Relaxed structures from a DFT study of the reaction PH3(g) → PH2* + H* (dissociative adsorption; PH2 goes to the Ga atom and H to the As atom) at two bonded surface atoms (bare Ga and bare As) on clean In0.5Ga0.5As(110)

They can include metastable forms and reference structures, such as a clean host or a free molecule. Learned potentials proposed many of the starting structures, and made any amorphous part.

A slab (As30Ga15H15In15P), relaxed in r2SCAN+rVV10 with the first 24 atoms held:
76
Lattice="12.4419 0 0 0 11.7303 0 0 0 25" pbc="T T F"
H 4.147 1.01 6
H 0 6.875 6
H 4.147 6.875 6
H 0 0.906 6.147
H 8.295 0.906 6.147
H 8.295 6.772 6.147
H 2.074 3.516 6.18
H 6.221 3.516 6.18
H 10.368 3.516 6.18
H 2.074 9.381 6.18
H 6.221 9.381 6.18
H 10.368 9.381 6.18
Ga 0 0 7.429
In 4.147 0 7.429
Ga 8.295 0 7.429
As 2.074 4.399 7.429
As 6.221 4.399 7.429
As 10.368 4.399 7.429
In 0 5.865 7.429
In 4.147 5.865 7.429
Ga 8.295 5.865 7.429
As 2.074 10.264 7.429
As 6.221 10.264 7.429
As 10.368 10.264 7.429
Ga 10.417 2.825 9.396
Ga 1.997 2.878 9.41
Ga 2.043 8.775 9.445
As 8.415 1.313 9.501
As 0.012 1.38 9.462
As 4.011 1.471 9.542
In 6.255 2.804 9.508
As 8.298 7.136 9.464
As 4.025 7.34 9.548
In 6.23 8.702 9.515
In 10.378 8.714 9.519
As 0.105 7.271 9.593
As 10.516 4.243 11.452
As 1.966 4.26 11.473
Ga 0.032 5.755 11.497
As 1.969 10.114 11.528
Ga 0.022 11.665 11.477
In 8.342 5.693 11.606
In 4.104 5.774 11.618
As 10.378 10.347 11.571
In 4.124 11.63 11.603
Ga 8.322 11.692 11.556
As 6.208 4.199 11.719
As 6.347 10.197 11.657
As 0.074 7.228 13.488
As 0.06 1.242 13.569
As 8.202 1.366 13.594
Ga 2.049 8.71 13.607
As 4.228 1.437 13.727
In 10.406 2.811 13.705
As 8.247 7.337 13.659
As 4.162 7.384 13.69
Ga 6.241 8.768 13.703
In 10.416 8.812 13.722
Ga 6.217 2.846 13.784
In 2.085 2.918 13.765
Ga 12.399 11.188 15.18
Ga 8.326 11.253 15.179
In 0.056 5.419 15.347
In 8.283 5.353 15.334
In 4.144 11.136 15.314
Ga 4.197 5.605 15.397
As 1.897 9.863 15.797
As 6.086 4.106 15.886
As 6.398 9.93 15.887
As 2.25 4.256 16.033
As 10.36 10.183 16.003
As 10.408 4.059 16.054
P 4.348 6.907 17.523
H 3.455 7.981 17.731
H 5.561 7.512 17.909
H 4.079 6.131 18.668

A slab (As30Ga15H15In15P), relaxed in r2SCAN+rVV10 with the first 24 atoms held:
76
Lattice="12.4419 0 0 0 11.7303 0 0 0 25" pbc="T T F"
H 4.147 1.01 6
H 0 6.875 6
H 4.147 6.875 6
H 0 0.906 6.147
H 8.295 0.906 6.147
H 8.295 6.772 6.147
H 2.074 3.516 6.18
H 6.221 3.516 6.18
H 10.368 3.516 6.18
H 2.074 9.381 6.18
H 6.221 9.381 6.18
H 10.368 9.381 6.18
Ga 0 0 7.429
In 4.147 0 7.429
Ga 8.295 0 7.429
As 2.074 4.399 7.429
As 6.221 4.399 7.429
As 10.368 4.399 7.429
In 0 5.865 7.429
In 4.147 5.865 7.429
Ga 8.295 5.865 7.429
As 2.074 10.264 7.429
As 6.221 10.264 7.429
As 10.368 10.264 7.429
Ga 10.418 2.825 9.396
Ga 1.997 2.878 9.41
Ga 2.043 8.775 9.445
As 8.415 1.313 9.5
As 0.012 1.379 9.462
As 4.011 1.47 9.542
In 6.256 2.805 9.508
As 8.298 7.136 9.464
As 4.025 7.34 9.547
In 6.23 8.702 9.514
In 10.378 8.713 9.518
As 0.105 7.272 9.593
As 10.517 4.245 11.449
As 1.967 4.262 11.472
Ga 0.033 5.757 11.499
As 1.969 10.113 11.529
Ga 0.02 11.662 11.476
In 8.342 5.695 11.607
In 4.106 5.776 11.619
As 10.377 10.345 11.572
In 4.126 11.628 11.602
Ga 8.32 11.691 11.556
As 6.209 4.201 11.718
As 6.347 10.194 11.659
As 0.075 7.227 13.492
As 0.058 1.239 13.566
As 8.201 1.373 13.588
Ga 2.05 8.71 13.608
As 4.229 1.437 13.725
In 10.407 2.812 13.699
As 8.247 7.335 13.662
As 4.161 7.382 13.694
Ga 6.242 8.767 13.708
In 10.416 8.811 13.722
In 2.083 2.911 13.758
Ga 6.213 2.852 13.786
Ga 12.402 11.188 15.18
Ga 8.335 11.264 15.171
In 0.05 5.412 15.345
In 8.279 5.351 15.338
In 4.15 11.138 15.316
Ga 4.185 5.598 15.399
As 1.902 9.864 15.798
As 6.08 4.107 15.892
As 6.41 9.942 15.883
As 2.241 4.241 16.028
As 10.361 10.188 16.002
As 10.404 4.052 16.051
P 4.266 6.921 17.501
H 3.189 7.803 17.729
H 5.351 7.784 17.767
H 4.239 6.157 18.685
